Relaxed surfaces of In4SbP3 (P-43m)

Miller indices refer to the conventional cell with roughly a = 6.0 Å. A slab's termination, or an adsorbate's site, needn't be the most stable one. Unless it was free, the lattice is the bulk crystal's, which may come from another functional.

A (110) slab (12 In, 9 P and 3 Sb atoms), relaxed in r2SCAN+rVV10 with the first 8 atoms held:
24
Lattice="6.045 0 0 0 8.5489 0 0 0 25.1269" pbc="T T F"
Sb 0 0 11.444
In 4.462 2.238 11.444
P 0 4.274 11.444
In 4.462 6.311 11.444
In 1.583 4.274 13.481
P 3.022 2.137 13.582
P 3.022 6.412 13.582
In 1.583 0 13.683
Sb 0.216 4.274 6.69
P 0.104 0 7.054
In 4.897 2.08 7.703
In 4.897 6.468 7.703
In 1.592 0 9.149
P 2.976 2.176 9.346
In 1.453 4.274 9.256
P 2.976 6.373 9.346
P 6.014 0 15.7
In 4.442 2.024 15.749
In 4.442 6.525 15.749
Sb 0.006 4.274 15.781
In 1.84 0 17.406
In 2.168 4.274 17.505
P 3.225 2.032 18.012
P 3.225 6.517 18.012

A (100) slab (24 In, 18 P and 6 Sb atoms), relaxed in r2SCAN+rVV10:
48
Lattice="6.045 0 0 0 12.0899 0 0 0 32.4749" pbc="T T F"
Sb 5.258 11.448 6.946
P 3.445 9.645 7.294
In 1.448 10.678 8.66
In 2.318 3.661 8.81
In 4.599 1.255 8.925
In 4.282 8.053 9.033
P 3.01 6.058 9.999
P 0.008 3.054 10.065
P 2.855 0.027 10.324
P 0.148 9.109 10.285
In 4.481 4.523 11.525
In 1.677 7.577 11.642
In 4.426 10.519 11.637
In 1.516 1.707 11.711
Sb 5.995 0.04 13.223
P 3.039 3.129 13.206
Sb 0.016 6.037 13.186
P 3.048 9.06 13.245
In 4.422 1.64 14.793
In 1.59 4.504 14.83
In 4.509 7.636 14.8
In 1.576 10.534 14.768
P 2.994 0.04 16.223
P 6.029 3.051 16.239
P 0.016 9.096 16.236
P 3.051 6.085 16.252
In 4.455 10.549 17.645
In 1.536 1.591 17.675
In 4.469 4.489 17.707
In 1.623 7.685 17.682
P 2.997 3.015 19.23
Sb 0.05 6.085 19.252
P 3.006 9.174 19.269
Sb 6.029 12.082 19.289
In 4.368 1.532 20.833
In 1.619 4.474 20.838
In 4.529 7.752 20.764
In 1.564 10.568 20.95
P 5.897 3.064 22.19
P 3.19 6.072 22.151
P 6.037 9.099 22.41
P 3.035 0.014 22.475
In 1.763 2.008 23.442
In 1.446 7.3 23.55
In 3.727 9.706 23.665
In 4.597 4.633 23.815
P 2.6 3.6 25.181
Sb 0.787 5.403 25.529

A (211) slab (20 In, 15 P and 5 Sb atoms), relaxed in r2SCAN+rVV10 with the first 16 atoms held:
40
Lattice="8.5489 0 0 0 10.4702 0 0 0 25.4453" pbc="T T F"
In 2.238 6.066 10.814
In 6.311 6.066 10.814
P 2.137 3.49 10.872
P 6.412 3.49 10.872
Sb 0 6.98 12.106
P 4.274 6.98 12.106
In 0 9.721 12.106
In 4.274 9.556 12.222
P 2.137 0 13.34
P 6.412 0 13.34
In 2.036 2.576 13.281
In 6.513 2.576 13.281
P 0 3.49 14.574
Sb 4.274 3.49 14.574
In 4.274 6.231 14.574
In 0 6.066 14.69
Sb 7.5 3.25 6.941
P 4.946 3.47 7.212
In 1.751 9.621 7.477
In 0.004 5.675 7.789
In 4.394 5.812 7.786
P 2.17 6.902 8.362
P 6.5 7.117 8.441
In 6.504 9.624 9.064
Sb 3.927 10.374 9.492
In 8.499 2.638 9.64
In 4.32 2.68 9.646
P 0.185 0.056 9.672
P 2.14 7.156 15.731
P 6.409 7.157 15.729
In 2.172 9.908 15.876
In 6.364 9.905 15.884
In 0.003 2.571 17.05
In 4.266 2.362 17.225
P 4.266 10.303 17.227
In 2.285 5.366 17.366
In 6.262 5.372 17.369
Sb 8.545 10.296 17.567
P 2.123 3.294 18.492
P 6.42 3.292 18.479

A (210) slab (16 In, 12 P and 4 Sb atoms), relaxed in r2SCAN+rVV10 with the first 13 atoms held:
32
Lattice="6.045 0 0 0 13.5169 0 0 0 25.7975" pbc="T T F"
In 1.583 7.402 10.645
Sb 0 2.703 11.225
P 3.022 9.462 11.225
In 1.583 11.521 11.805
In 4.462 4.827 11.933
P 3.022 0 12.577
P 0 6.758 12.577
In 4.462 8.69 13.221
In 1.583 1.996 13.348
P 3.022 4.055 13.928
Sb 0 10.814 13.928
In 1.583 6.115 14.509
In 4.462 12.937 14.636
P 2.48 10.37 7.576
Sb 0.717 8.535 8.12
P 3.14 1.228 8.383
In 1.788 12.595 8.495
In 4.534 9.986 9.14
In 2.183 3.267 9.558
P 3.22 5.541 9.858
P 5.865 12.094 10.001
In 4.435 0.575 10.475
P 3.086 8.082 15.33
P 0.039 1.324 15.389
In 4.759 3.489 15.673
In 1.673 10.112 16.023
P 2.882 12.374 16.686
In 2.272 1.67 16.814
In 5.015 7.544 16.854
Sb 0.396 5.216 17.052
In 4.746 11.09 17.501
P 0.263 9.384 18.13
